Relaxed point defects in WN4Si2 (R3m)

Each is one defect in a periodic cell, named by the atoms that it adds and removes. Nearby atoms may have rearranged, and its site needn't be the most stable one. Unless it was free, the lattice is the bulk crystal's, which may come from another functional.

N in place of one Si atom (N49Si23W12, charge -2, atomic moments summing to 0.8 μB), loosely relaxed in r2SCAN+rVV10:
84
Lattice="8.654 -4.9964 0 0 9.9927 0 -2.8847 3.3309 10.0134" pbc="T T T"
W 4.321 -2.478 0.03
W 7.219 -2.48 0.017
W 0.011 0.004 0.001
W 2.876 5.008 0.016
W 5.758 5.043 0.038
N 4.335 0.85 1.249
N 7.199 0.869 1.237
N 5.767 3.35 1.247
N 5.775 -1.635 1.274
N 1.457 0.843 1.265
N 0.005 3.347 1.267
N 2.883 3.336 1.268
N 1.423 5.843 1.277
N 7.233 5.85 1.285
N 4.312 5.855 1.31
N -0.013 8.334 1.253
N 2.875 8.352 1.274
Si 5.768 -1.647 3.013
Si 1.445 0.846 3.005
Si 4.329 0.849 2.989
Si 7.207 0.851 2.981
Si -0.004 3.345 3.007
Si 2.882 3.345 3.009
Si 5.771 3.346 2.99
Si 1.435 5.84 3.036
Si 7.217 5.843 3.022
Si -0.001 8.339 2.997
Si 2.883 8.342 3.013
Si 4.322 5.845 3.064
N 7.209 -2.484 3.518
N 2.891 0.018 3.511
N 5.769 0.022 3.499
N 1.439 2.509 3.51
N 4.33 2.511 3.497
N 7.211 2.512 3.493
N -0.02 5.007 3.487
N 2.877 5 3.514
N 5.78 5.002 3.505
N 1.439 7.515 3.507
N 4.327 7.523 3.524
N 0.008 10.002 3.51
N 1.238 5.621 6.209
N 4.48 5.731 6.349
N 5.804 -1.692 6.511
N 1.46 0.781 6.534
N 4.331 0.768 6.526
N -0.003 3.243 6.509
N 2.902 3.272 6.492
N 5.776 3.259 6.5
N -1.439 5.807 6.524
N -0.007 8.312 6.49
N -1.396 10.783 6.504
N 2.903 8.285 6.661
Si 1.451 4.153 6.922
Si 4.334 4.205 6.926
Si 5.742 6.588 6.936
Si 0.013 1.613 7.014
Si 2.896 1.63 7.012
Si 5.785 1.622 7.003
Si -1.405 4.142 6.986
Si 0.127 6.619 6.955
Si -1.454 9.12 6.978
Si 4.374 -0.898 7.054
Si 1.426 9.097 7.063
N 2.315 7.211 7.444
N -1.433 4.168 8.75
N 1.45 4.18 8.716
N 4.322 4.176 8.72
N 0.003 6.673 8.742
N 5.781 6.676 8.729
N 2.81 6.816 8.702
N -1.446 9.161 8.748
N 4.344 -0.818 8.792
N 0.009 1.663 8.769
N 2.886 1.661 8.765
N 5.764 1.665 8.76
N 1.423 9.204 8.808
W 0.01 3.347 10.001
W 5.758 3.347 10.001
W 2.888 3.355 9.987
W -1.435 5.839 10.005
W 1.433 5.858 9.988
W 4.322 5.859 9.956
W -1.448 10.833 10.009

N in place of one Si atom (N49Si23W12, charge -4, atomic moments summing to 0.9 μB), loosely relaxed in r2SCAN+rVV10:
84
Lattice="8.654 -4.9964 0 0 9.9927 0 -2.8847 3.3309 10.0134" pbc="T T T"
W 2.9 -0.008 0.002
W 5.77 -0.019 0.005
W 7.194 2.493 0.002
W 0.008 4.991 0.006
W 1.443 7.457 0.003
W 0.007 9.982 0.002
N 5.765 3.322 1.131
N 5.763 -1.695 1.248
N 1.465 0.835 1.241
N 0.001 3.309 1.238
N 4.306 5.811 1.225
N 2.898 8.309 1.248
N 4.336 0.823 1.262
N 7.202 0.824 1.279
N 2.882 3.324 1.253
N 1.429 5.81 1.294
N 7.235 5.813 1.264
N 0.002 8.306 1.255
Si 5.776 -1.691 3.002
Si 1.482 0.808 2.994
Si -0.007 3.299 2.986
Si 2.943 3.26 3.043
Si 1.426 5.791 3.042
Si 4.305 5.76 2.959
Si -0.017 8.259 3.023
Si 2.901 8.288 2.994
Si 4.335 0.878 3.052
Si 7.203 0.893 3.071
Si 7.191 5.748 3.098
N 5.707 4.888 3.293
N 0.078 9.946 3.449
N 7.217 -2.506 3.464
N 2.896 -0.067 3.483
N 5.769 -0.034 3.501
N 1.411 2.47 3.478
N -0.005 4.938 3.504
N 2.866 4.962 3.505
N 4.335 7.446 3.481
N 1.492 7.457 3.493
N 4.173 2.381 3.655
N 7.387 2.417 3.688
N 6.347 5.164 4.593
Si -1.59 9.205 5.818
N -0.051 8.337 6.347
N 5.759 -1.697 6.502
N 1.439 0.828 6.49
N 4.319 0.8 6.512
N -0.003 3.314 6.516
N 2.867 3.324 6.516
N 5.722 3.278 6.46
N -1.464 5.803 6.492
N 1.415 5.826 6.481
N 4.315 5.809 6.51
N 2.854 8.318 6.482
N -1.389 10.803 6.609
Si 4.309 -0.862 7.004
Si 0.001 1.636 7.046
Si 2.882 1.65 6.993
Si 5.764 1.661 7.003
Si -1.453 4.142 7.004
Si 4.337 4.141 7.007
Si 1.429 4.163 7.011
Si 2.869 6.649 6.977
Si 5.797 6.605 7.005
Si -0.047 6.702 6.956
Si 1.365 9.147 6.969
N 4.331 -0.856 8.738
N 2.883 1.649 8.737
N 5.758 1.655 8.737
N 4.326 4.142 8.745
N -1.438 4.151 8.74
N 1.445 4.158 8.744
N 2.88 6.65 8.701
N 5.772 6.648 8.749
N -0.008 6.675 8.703
N 1.412 9.139 8.709
N 0.011 1.67 8.767
N -1.467 9.148 8.845
W 4.333 0.806 10.008
W -1.439 5.827 9.995
W 1.451 5.836 10.007
W -0.041 8.325 10.001
W 2.885 8.293 9.999
W 1.438 10.806 9.998

N in place of one W atom (N49Si24W11, charge +1), loosely relaxed in r2SCAN+rVV10:
84
Lattice="8.654 -4.9964 0 0 9.9927 0 -2.8847 3.3309 10.0134" pbc="T T T"
W 5.762 -0.021 -0.001
N -0.001 0.694 0.564
N 4.317 0.847 1.247
N 7.204 0.786 1.247
N 2.894 3.309 1.249
N 5.839 3.362 1.226
N 1.456 5.784 1.246
N 2.814 8.362 1.226
N 5.764 -1.686 1.253
N 1.281 0.863 1.282
N 0.001 3.328 1.26
N 4.337 5.846 1.252
N 7.372 5.859 1.286
N 0 8.105 1.287
Si 5.766 -1.663 3.005
Si 4.331 0.845 2.999
Si 7.208 0.833 3.006
Si 0.001 3.346 3.014
Si 2.891 3.333 3.003
Si 5.791 3.34 2.985
Si 1.45 5.829 3.004
Si 4.326 5.842 3.004
Si 0.001 8.279 2.99
Si 2.866 8.337 2.985
Si 1.419 0.841 3.072
Si 7.238 5.838 3.077
N 7.214 -2.485 3.526
N 2.877 0.019 3.472
N 5.763 0 3.496
N 1.444 2.51 3.522
N 4.343 2.512 3.481
N 7.199 2.49 3.523
N 0.003 5.008 3.503
N 2.895 4.995 3.496
N 5.781 5.014 3.474
N 1.459 7.485 3.522
N 4.314 7.51 3.482
N 0.003 9.956 3.517
N 1.44 0.821 6.502
N 4.326 0.818 6.477
N 0.011 3.315 6.47
N 2.887 3.315 6.494
N 5.771 3.319 6.498
N -1.439 5.814 6.478
N 1.447 5.816 6.507
N 4.324 5.81 6.481
N 0.002 8.311 6.495
N 2.877 8.312 6.469
N -1.434 10.805 6.48
N 5.771 -1.688 6.578
Si 4.313 -0.846 7.018
Si 5.771 1.643 6.967
Si -0.008 1.66 6.986
Si 2.888 1.651 6.992
Si 1.444 4.149 6.988
Si 4.327 4.15 6.996
Si -1.426 4.151 7.02
Si -0.001 6.646 6.991
Si 5.771 6.623 7.04
Si 2.895 6.655 6.982
Si -1.439 9.145 6.995
Si 1.443 9.145 6.986
N 4.144 -0.786 8.725
N 5.77 1.622 8.727
N -0.045 1.703 8.748
N 2.869 1.667 8.747
N -1.263 4.213 8.725
N 5.773 6.451 8.738
N 0.018 6.663 8.749
N 2.93 6.699 8.747
N 1.416 9.169 8.749
N 4.318 4.114 8.753
N 1.47 4.166 8.753
N -1.428 9.111 8.753
W 4.324 0.823 9.988
W -0.006 3.385 9.973
W -1.438 5.821 9.987
W 1.479 5.844 10.004
W 4.382 5.78 10.007
W -2.882 8.284 10.004
W 0.014 8.308 10.011
W 2.889 8.385 9.974
W -1.499 10.774 10.006
W 1.411 10.84 10.005

N in place of one W atom (N49Si24W11, charge -1), loosely relaxed in r2SCAN+rVV10:
84
Lattice="8.654 -4.9964 0 0 9.9927 0 -2.8847 3.3309 10.0134" pbc="T T T"
N 8.218 -4.196 0.003
W 7.107 -2.446 0.002
W 2.891 0.045 -0.001
W 5.759 0.012 0.001
W 8.652 -0.03 0
W 1.466 2.45 0
W 7.226 2.485 0
W 5.704 4.956 0
W 1.368 7.46 -0.001
W 4.278 7.511 0
N 7.194 5.825 1.137
N -0.006 8.2 1.25
N 5.719 -1.643 1.276
N 4.355 0.835 1.27
N 7.21 0.801 1.266
N 1.644 0.917 1.296
N -0.008 3.291 1.258
N 2.892 3.342 1.253
N 5.764 3.315 1.263
N 1.437 5.79 1.269
N 4.301 5.837 1.264
N 2.833 8.345 1.255
Si 7.265 5.81 2.937
Si 0.015 8.293 2.939
Si 5.767 -1.673 3.017
Si 1.492 0.836 2.972
Si 4.337 0.821 3.013
Si 7.22 0.825 3.008
Si 0.013 3.319 2.999
Si 2.889 3.322 2.999
Si 5.784 3.316 2.999
Si 1.452 5.817 3.011
Si 4.336 5.826 3.003
Si 2.88 8.323 3.001
N 5.81 5.003 3.443
N 0.035 9.976 3.426
N 7.217 -2.528 3.465
N 2.909 -0.019 3.544
N 5.782 -0.012 3.527
N 1.449 2.5 3.529
N 4.335 2.493 3.514
N 7.218 2.49 3.518
N 0.007 4.982 3.513
N 2.903 4.985 3.515
N 1.455 7.478 3.523
N 4.327 7.487 3.511
N 1.442 0.822 6.5
N 4.333 0.801 6.547
N 0.022 3.31 6.465
N 2.897 3.317 6.485
N 5.774 3.316 6.495
N -1.438 5.83 6.48
N 1.449 5.823 6.497
N 4.331 5.818 6.488
N 0.017 8.316 6.495
N -1.431 10.806 6.484
N 5.803 -1.684 6.58
N 2.925 8.333 6.568
Si -0.006 1.659 7.009
Si 2.882 1.656 6.997
Si 5.781 1.653 7.017
Si -1.393 4.166 7.04
Si 1.45 4.151 6.998
Si 4.334 4.154 7.009
Si 2.897 6.646 7.014
Si 0.003 6.652 7.014
Si -1.433 9.147 7.003
Si 1.45 9.155 7.012
Si 4.38 -0.854 7.079
Si 5.783 6.625 7.071
N 2.835 1.688 8.737
N 4.324 4.132 8.747
N -1.243 4.248 8.715
N 1.471 4.166 8.741
N 2.88 6.646 8.749
N -1.45 9.121 8.743
N 1.418 9.168 8.749
N 5.761 1.625 8.755
N -0.053 1.683 8.755
N 5.762 6.533 8.758
N 0.006 6.673 8.759
N 4.309 -0.836 8.876
W 1.454 5.822 10.011
W -0.016 8.333 10.011

N in place of one W atom (N49Si24W11, charge -3), loosely relaxed in r2SCAN+rVV10:
84
Lattice="8.654 -4.9964 0 0 9.9927 0 -2.8847 3.3309 10.0134" pbc="T T T"
W 7.148 -2.543 0.03
W 8.652 -0.053 0.001
W 1.505 2.446 0.004
W 4.377 2.531 0.001
W 7.292 2.474 0.005
W 5.774 5.079 0.03
N 5.741 -1.607 1.243
N 4.263 5.83 1.246
N 7.218 0.793 1.26
N 1.57 0.906 1.267
N 4.353 0.858 1.256
N 0.02 3.26 1.275
N 2.923 3.348 1.259
N 5.843 3.353 1.274
N 1.437 5.797 1.257
N 0.001 8.187 1.266
N 2.88 8.332 1.265
N 6.747 6.099 1.525
Si 1.462 0.835 2.941
Si 0.01 8.314 2.94
Si 5.809 -1.698 2.985
Si 4.338 0.819 2.989
Si 7.228 0.824 3.002
Si 0.024 3.317 3.025
Si 2.903 3.326 2.999
Si 5.796 3.321 3.022
Si 1.462 5.832 2.991
Si 4.376 5.815 2.99
Si 2.902 8.319 2.999
Si 7.178 5.851 3.088
N 2.903 -0.016 3.519
N 5.782 -0.015 3.503
N 1.47 2.498 3.533
N 4.341 2.482 3.504
N 7.227 2.48 3.533
N 0.024 4.997 3.506
N 2.905 4.995 3.502
N 1.467 7.492 3.517
N 4.354 7.484 3.504
N 0.011 9.99 3.467
N 7.254 -2.454 3.624
N 5.755 4.94 3.625
N 1.45 0.83 6.491
N 4.326 0.85 6.457
N 0.012 3.326 6.474
N 2.885 3.334 6.493
N 5.768 3.321 6.507
N -1.44 5.838 6.476
N 1.449 5.836 6.503
N 4.319 5.825 6.479
N -0.001 8.328 6.493
N 2.87 8.321 6.458
N -1.431 10.82 6.468
N 5.778 -1.67 6.553
Si 4.319 -0.827 6.894
Si -0.002 1.669 6.997
Si 2.883 1.673 7.009
Si 5.777 1.655 7.026
Si 1.44 4.168 7.015
Si 4.329 4.166 7.016
Si 0 6.662 7.016
Si 2.898 6.663 7.025
Si -1.446 9.162 7.014
Si 1.436 9.16 7.009
Si -1.415 4.176 7.064
Si 5.772 6.634 7.064
N 4.142 -0.722 8.643
N -0.008 1.672 8.724
N 2.87 1.688 8.744
N 4.332 4.124 8.748
N -1.285 4.25 8.727
N 1.473 4.195 8.742
N 5.776 6.486 8.725
N 0.039 6.681 8.748
N -1.451 9.125 8.742
N 1.418 9.167 8.744
N 5.776 1.589 8.76
N 2.957 6.699 8.759
N 5.01 -1.228 9.611
W 1.406 0.857 10.004
W 0 3.336 10.006
W 2.879 3.35 10.006
W -0.015 8.326 10.005
W -1.447 10.826 10.007

N in place of one W atom (N49Si24W11, charge -5), loosely relaxed in r2SCAN+rVV10:
84
Lattice="8.654 -4.9964 0 0 9.9927 0 -2.8847 3.3309 10.0134" pbc="T T T"
W 4.333 2.498 0.002
W 7.22 2.527 0.016
W 7.123 -2.535 0.055
W 5.726 4.98 0.057
N 2.861 3.327 1.236
N 5.72 -1.615 1.279
N 4.35 0.835 1.262
N 7.214 0.814 1.269
N 1.644 0.908 1.285
N -0.008 3.282 1.276
N 5.752 3.311 1.305
N 1.422 5.808 1.253
N 4.233 5.811 1.269
N -0.005 8.202 1.287
N 2.873 8.316 1.262
N 6.773 6.006 1.475
Si 1.437 0.823 2.927
Si -0.013 8.317 2.936
Si 5.773 -1.692 3.006
Si 4.301 0.808 2.988
Si 7.204 0.833 2.999
Si -0.009 3.313 3.007
Si 2.854 3.307 2.969
Si 5.75 3.308 3.041
Si 1.433 5.829 2.982
Si 4.34 5.802 2.998
Si 2.876 8.309 2.992
Si 7.153 5.835 3.055
N 2.877 -0.036 3.531
N 5.758 -0.008 3.517
N 1.427 2.489 3.528
N 4.29 2.469 3.515
N 7.193 2.486 3.545
N -0.005 4.993 3.512
N 2.869 4.974 3.502
N 1.447 7.484 3.529
N 4.324 7.472 3.517
N -0.014 9.992 3.494
N 7.216 -2.468 3.603
N 5.725 4.934 3.628
N 0.05 3.283 6.381
N -1.45 5.86 6.412
N 5.799 -1.669 6.495
N 1.468 0.815 6.484
N 4.334 0.827 6.491
N 2.898 3.326 6.493
N 5.768 3.341 6.476
N 1.445 5.832 6.492
N 4.313 5.835 6.475
N 0.014 8.324 6.495
N -1.424 10.818 6.455
N 2.924 8.338 6.558
Si 0.012 1.655 6.976
Si 2.895 1.662 7.016
Si 5.777 1.672 7.001
Si -1.373 4.17 6.954
Si 1.432 4.155 7.012
Si 4.333 4.179 7.022
Si -0.012 6.645 7.018
Si 2.894 6.658 7.037
Si -1.442 9.166 7.009
Si 1.456 9.156 7.025
Si 4.39 -0.831 7.057
Si 5.781 6.646 7.067
N -1.058 4.285 8.553
N 0.004 1.647 8.706
N 2.87 1.67 8.743
N 5.751 1.668 8.715
N 1.507 4.166 8.735
N 4.333 4.157 8.749
N 5.757 6.539 8.713
N -0.001 6.679 8.745
N -1.461 9.145 8.734
N 1.432 9.157 8.744
N 4.401 -0.81 8.819
N 2.879 6.663 8.757
N 5.521 -0.72 9.763
W -1.446 5.721 9.945
W 0.027 3.312 9.983
W 2.89 3.343 10.011
W 5.758 3.3 10.008
W -0.03 8.329 10.002
W 1.413 10.824 10.011
W -1.461 10.853 9.999

N in place of one W atom (N49Si24W11, charge -7), loosely relaxed in r2SCAN+rVV10:
84
Lattice="8.654 -4.9964 0 0 9.9927 0 -2.8847 3.3309 10.0134" pbc="T T T"
W 4.331 2.499 -0.001
W 7.221 2.53 0.011
W 7.12 -2.524 0.056
W 5.72 4.982 0.061
N 2.86 3.32 1.238
N 5.723 -1.607 1.283
N 4.353 0.836 1.266
N 7.216 0.818 1.273
N 1.643 0.906 1.3
N -0.006 3.285 1.283
N 5.748 3.308 1.31
N 1.425 5.811 1.26
N 4.231 5.812 1.276
N -0.011 8.21 1.299
N 2.878 8.309 1.277
N 6.771 6.018 1.493
Si 1.439 0.826 2.938
Si -0.015 8.318 2.944
Si 5.777 -1.691 3.002
Si 4.301 0.808 2.985
Si 7.203 0.834 2.995
Si -0.009 3.317 3.008
Si 2.854 3.308 2.964
Si 5.749 3.308 3.04
Si 1.435 5.832 2.981
Si 4.344 5.803 2.996
Si 2.879 8.308 2.999
Si 7.15 5.841 3.072
N 2.881 -0.038 3.533
N 5.757 -0.007 3.517
N 1.427 2.497 3.528
N 4.287 2.469 3.516
N 7.188 2.484 3.545
N -0.004 4.999 3.513
N 2.87 4.975 3.503
N 1.45 7.484 3.531
N 4.33 7.472 3.521
N -0.015 9.994 3.509
N 7.218 -2.457 3.606
N 5.72 4.93 3.628
N -1.573 10.901 6.328
N 1.605 0.894 6.359
N 0.048 3.2 6.435
N -1.457 5.793 6.428
N 0.016 8.155 6.372
N 5.753 -1.643 6.521
N 4.385 0.849 6.504
N 2.948 3.355 6.504
N 5.839 3.375 6.513
N 1.451 5.77 6.504
N 4.271 5.857 6.491
N 2.853 8.375 6.588
Si 4.33 -0.812 7.049
Si 0.009 1.401 6.978
Si 2.948 1.689 6.987
Si 5.823 1.704 6.998
Si -1.371 4.105 6.972
Si 1.433 4.093 7.009
Si 4.39 4.199 7.019
Si -0.011 6.577 6.987
Si 2.85 6.692 7.033
Si 5.735 6.671 7.046
Si -1.21 9.294 7.007
Si 1.223 9.287 7.023
N -1.059 4.268 8.575
N 0 1.645 8.73
N 2.875 1.677 8.735
N 5.76 1.673 8.724
N 1.508 4.155 8.744
N 5.752 6.547 8.708
N -0.001 6.666 8.735
N -1.448 9.149 8.747
N 4.378 -0.8 8.827
N 4.345 4.161 8.757
N 2.871 6.669 8.765
N 1.427 9.156 8.761
N 5.506 -0.712 9.761
W -1.445 5.718 9.945
W 0.028 3.302 9.988
W 2.894 3.347 10.01
W 5.769 3.303 10.009
W -0.029 8.328 10.003
W 1.407 10.822 10.009
W -1.459 10.855 9.998

N in place of one W atom (N49Si24W11, charge -2, atomic moments summing to 0.9 μB), loosely relaxed in r2SCAN+rVV10:
84
Lattice="8.654 -4.9964 0 0 9.9927 0 -2.8847 3.3309 10.0134" pbc="T T T"
W 7.146 -2.543 0.031
W 1.495 2.457 0.004
W 4.384 2.533 0.001
W 7.276 2.477 0.003
W 0.001 4.934 0.001
W 5.777 5.08 0.031
N 5.734 -1.609 1.248
N 4.262 5.836 1.25
N 7.222 0.795 1.258
N 1.587 0.906 1.266
N 4.363 0.859 1.251
N 0.024 3.254 1.275
N 2.925 3.345 1.257
N 5.85 3.353 1.273
N 1.44 5.789 1.252
N 0.01 8.172 1.264
N 2.855 8.347 1.255
N 6.765 6.09 1.509
Si 1.461 0.835 2.947
Si 0.009 8.314 2.946
Si 5.801 -1.69 2.994
Si 4.337 0.822 2.994
Si 7.226 0.826 3.006
Si 0.02 3.316 3.03
Si 2.899 3.325 3.003
Si 5.795 3.324 3.027
Si 1.459 5.829 2.996
Si 4.365 5.816 2.999
Si 2.894 8.323 2.999
Si 7.173 5.854 3.08
N 2.903 -0.013 3.516
N 5.781 -0.009 3.504
N 1.466 2.496 3.53
N 4.34 2.484 3.5
N 7.227 2.483 3.53
N 0.021 4.996 3.502
N 2.899 4.992 3.503
N 1.464 7.489 3.514
N 4.346 7.488 3.499
N 0.007 9.991 3.456
N 7.246 -2.453 3.618
N 5.75 4.946 3.619
N 1.446 0.832 6.498
N 4.325 0.85 6.461
N 0.017 3.327 6.478
N 2.889 3.334 6.497
N 5.771 3.321 6.513
N -1.438 5.837 6.478
N 1.452 5.834 6.509
N 4.321 5.824 6.48
N 0.001 8.325 6.497
N 2.871 8.323 6.462
N -1.428 10.817 6.472
N 5.781 -1.671 6.561
Si 4.319 -0.826 6.889
Si -0.004 1.67 6.999
Si 2.881 1.673 7.008
Si 5.779 1.653 7.021
Si 1.445 4.166 7.013
Si 4.332 4.165 7.014
Si 0.003 6.66 7.014
Si 2.9 6.663 7.02
Si -1.442 9.159 7.012
Si 1.436 9.162 7.008
Si -1.409 4.176 7.056
Si 5.775 6.629 7.055
N 4.149 -0.726 8.646
N -0.034 1.687 8.737
N 2.861 1.685 8.747
N 1.483 4.195 8.75
N -1.264 4.26 8.723
N 5.778 6.463 8.722
N -1.446 9.115 8.749
N 1.416 9.175 8.747
N 5.78 1.584 8.76
N 4.336 4.124 8.753
N 0.041 6.678 8.753
N 2.962 6.698 8.76
N 5.016 -1.226 9.588
W 1.397 0.861 10.006
W 2.89 3.342 10.006
W 0.007 3.372 10.006
W -0.005 8.321 10.006
W -1.472 10.803 10.006

N in place of one W atom (N49Si24W11, charge -4, atomic moments summing to 0.8 μB), loosely relaxed in r2SCAN+rVV10:
84
Lattice="8.654 -4.9964 0 0 9.9927 0 -2.8847 3.3309 10.0134" pbc="T T T"
W 7.159 -2.567 0.033
W 8.652 -0.048 0.002
W 1.482 2.447 0.004
W 4.37 2.529 0.001
W 7.279 2.494 0.003
W 5.805 5.08 0.032
N 5.747 -1.609 1.247
N 4.268 5.824 1.248
N 7.218 0.805 1.262
N 1.564 0.899 1.276
N 4.348 0.854 1.257
N 0.006 3.271 1.286
N 2.914 3.342 1.26
N 5.826 3.359 1.285
N 1.436 5.805 1.259
N 0.005 8.195 1.276
N 2.887 8.328 1.267
N 6.741 6.103 1.566
Si 1.456 0.834 2.941
Si 0.009 8.32 2.941
Si 5.812 -1.702 2.983
Si 4.334 0.818 2.986
Si 7.225 0.83 3
Si 0.021 3.322 3.029
Si 2.896 3.325 2.997
Si 5.791 3.322 3.027
Si 1.462 5.836 2.989
Si 4.381 5.815 2.986
Si 2.902 8.319 2.999
Si 7.177 5.852 3.124
N 2.902 -0.018 3.523
N 5.781 -0.014 3.502
N 1.465 2.499 3.539
N 4.334 2.48 3.509
N 7.224 2.484 3.54
N 0.022 5.004 3.511
N 2.904 4.995 3.502
N 1.468 7.494 3.522
N 4.354 7.483 3.506
N 0.011 9.99 3.5
N 7.255 -2.445 3.646
N 5.748 4.936 3.649
N 4.328 0.85 6.445
N 2.872 8.32 6.446
N 5.791 -1.677 6.5
N 1.456 0.826 6.492
N 0.021 3.32 6.464
N 2.889 3.332 6.493
N 5.768 3.325 6.502
N -1.443 5.839 6.464
N 1.445 5.834 6.498
N 4.316 5.827 6.467
N 0.002 8.326 6.494
N -1.422 10.817 6.458
Si 4.335 -0.836 6.879
Si 0.003 1.666 6.994
Si 2.889 1.669 7.014
Si 5.776 1.655 7.022
Si 1.441 4.166 7.017
Si 4.331 4.172 7.018
Si -0.005 6.657 7.018
Si 2.896 6.663 7.022
Si -1.444 9.162 7.015
Si 1.443 9.157 7.014
Si -1.414 4.171 7.052
Si 5.777 6.636 7.053
N 4.165 -0.734 8.613
N 5.768 1.601 8.749
N 0.001 1.666 8.719
N 2.88 1.684 8.745
N 4.335 4.135 8.748
N -1.282 4.25 8.704
N 1.469 4.191 8.741
N 5.779 6.485 8.704
N 0.03 6.674 8.747
N 2.94 6.699 8.749
N -1.45 9.13 8.74
N 1.426 9.16 8.746
N 4.992 -1.213 9.641
W 1.414 0.853 10.005
W -0.006 3.326 10.003
W 2.882 3.352 10.005
W -0.019 8.322 10.005
W -1.441 10.837 10.004

N in place of one W atom (N49Si24W11, charge -6, atomic moments summing to 0.8 μB), loosely relaxed in r2SCAN+rVV10:
84
Lattice="8.654 -4.9964 0 0 9.9927 0 -2.8847 3.3309 10.0134" pbc="T T T"
W 7.122 -2.521 0.048
W 4.339 2.495 -0.001
W 7.225 2.52 0.011
W 5.724 4.994 0.057
N 2.869 3.322 1.24
N 5.723 -1.607 1.277
N 4.357 0.837 1.267
N 7.215 0.811 1.274
N 1.624 0.899 1.286
N 0 3.276 1.278
N 5.755 3.316 1.305
N 1.431 5.803 1.262
N 4.237 5.817 1.273
N -0.007 8.202 1.288
N 2.863 8.317 1.269
N 6.779 6.032 1.49
Si 1.442 0.825 2.939
Si -0.012 8.314 2.945
Si 5.78 -1.692 3
Si 4.309 0.808 2.99
Si 7.207 0.829 2.999
Si -0.004 3.315 3.009
Si 2.863 3.309 2.971
Si 5.755 3.31 3.039
Si 1.44 5.828 2.986
Si 4.348 5.804 2.998
Si 2.879 8.309 2.996
Si 7.153 5.844 3.07
N 2.884 -0.034 3.524
N 5.761 -0.009 3.517
N 1.435 2.493 3.523
N 4.296 2.469 3.514
N 7.195 2.482 3.538
N 0.002 4.995 3.51
N 2.876 4.975 3.502
N 1.45 7.483 3.525
N 4.329 7.475 3.517
N -0.011 9.99 3.489
N 7.222 -2.456 3.606
N 5.727 4.932 3.623
N -1.573 10.906 6.334
N 1.598 0.901 6.361
N 0.014 8.161 6.365
N 4.385 0.855 6.499
N 0.046 3.216 6.459
N 2.95 3.358 6.5
N 5.845 3.374 6.52
N -1.45 5.786 6.453
N 1.455 5.773 6.507
N 4.276 5.858 6.5
N 5.755 -1.64 6.551
N 2.844 8.376 6.574
Si 4.315 -0.807 7.025
Si 0.007 1.405 6.99
Si 2.946 1.693 6.983
Si 5.824 1.703 7.004
Si -1.374 4.106 6.992
Si 1.445 4.098 7.002
Si 4.393 4.196 7.015
Si -0.003 6.588 6.981
Si 2.852 6.696 7.032
Si 5.736 6.671 7.049
Si -1.21 9.295 7.006
Si 1.221 9.291 7.02
N -1.105 4.239 8.625
N -0.014 1.655 8.742
N 2.87 1.681 8.735
N 5.764 1.663 8.734
N 1.506 4.158 8.741
N 5.757 6.544 8.725
N 0.005 6.664 8.734
N -1.447 9.142 8.749
N 4.332 -0.784 8.801
N 4.346 4.156 8.755
N 2.878 6.676 8.767
N 1.426 9.161 8.761
N 5.453 -0.777 9.712
W 0.024 3.331 9.992
W 2.896 3.348 10.008
W -1.436 5.728 9.963
W -2.883 8.296 10.011
W -0.026 8.327 10.002
W -1.48 10.835 10.001
W 1.405 10.824 10.01

Si in place of one N atom (N47Si25W12, charge +1), loosely relaxed in r2SCAN+rVV10:
84
Lattice="8.654 -4.9964 0 0 9.9927 0 -2.8847 3.3309 10.0134" pbc="T T T"
W 4.301 2.469 0.014
W 2.883 4.991 0.001
W 5.777 5.035 0.012
N 7.231 0.818 1.23
N 1.43 5.831 1.244
N 0.017 8.316 1.234
N 5.757 -1.656 1.259
N 1.427 0.84 1.259
N 4.294 0.811 1.285
N -0.012 3.344 1.252
N 2.862 3.317 1.287
N 4.323 5.854 1.286
N 7.207 5.87 1.285
N 2.866 8.329 1.256
Si 5.886 3.264 1.62
Si 5.731 -1.655 3.007
Si 7.155 0.829 2.956
Si 1.412 0.857 3.006
Si 4.294 0.852 3.033
Si -0.039 3.352 3.002
Si 2.848 3.357 3.033
Si 4.284 5.843 3.03
Si 7.177 5.844 3.032
Si 1.4 5.85 2.99
Si 2.845 8.347 3.004
Si -0.027 8.374 2.96
N 7.024 2.602 3.403
N 7.175 -2.479 3.519
N 2.846 0.018 3.52
N 5.739 0.021 3.516
N 1.4 2.52 3.518
N -0.05 5.033 3.501
N 2.841 5.019 3.526
N 1.383 7.515 3.502
N 4.286 7.515 3.519
N -0.036 10.005 3.516
N 4.282 2.523 3.679
N 5.723 5.015 3.677
Si 5.676 3.379 4.299
N 5.762 3.331 6.215
N 5.762 -1.656 6.462
N 1.435 0.831 6.481
N 4.314 0.833 6.468
N -0.011 3.333 6.476
N 2.864 3.329 6.456
N -1.444 5.835 6.463
N 1.433 5.83 6.494
N 4.318 5.835 6.473
N -0.001 8.323 6.457
N 2.877 8.329 6.49
N -1.442 10.829 6.456
Si 4.319 -0.84 6.996
Si 5.76 1.608 6.99
Si 0.001 1.674 6.989
Si 2.868 1.664 6.995
Si -1.449 4.159 6.988
Si 1.423 4.166 6.998
Si 4.262 4.189 6.983
Si -0.001 6.663 7.012
Si 2.868 6.671 7.016
Si 5.769 6.677 6.979
Si -1.394 9.191 6.986
Si 1.442 9.163 7.004
N 4.35 -0.817 8.733
N -0.001 1.668 8.734
N 2.869 1.659 8.736
N 5.768 1.685 8.707
N 1.443 4.134 8.735
N 4.34 4.087 8.68
N -1.445 4.182 8.734
N -0.019 6.685 8.746
N 5.816 6.707 8.705
N -1.458 9.143 8.702
N 1.405 9.163 8.743
N 2.884 6.662 8.753
W 4.387 5.795 9.928
W 5.771 -1.651 10
W 4.319 0.841 10.001
W -0.01 3.33 10.006
W 2.876 3.319 9.997
W 5.772 3.32 9.986
W -1.449 5.838 10.006
W -1.438 10.828 9.985
W 1.43 10.827 10.009
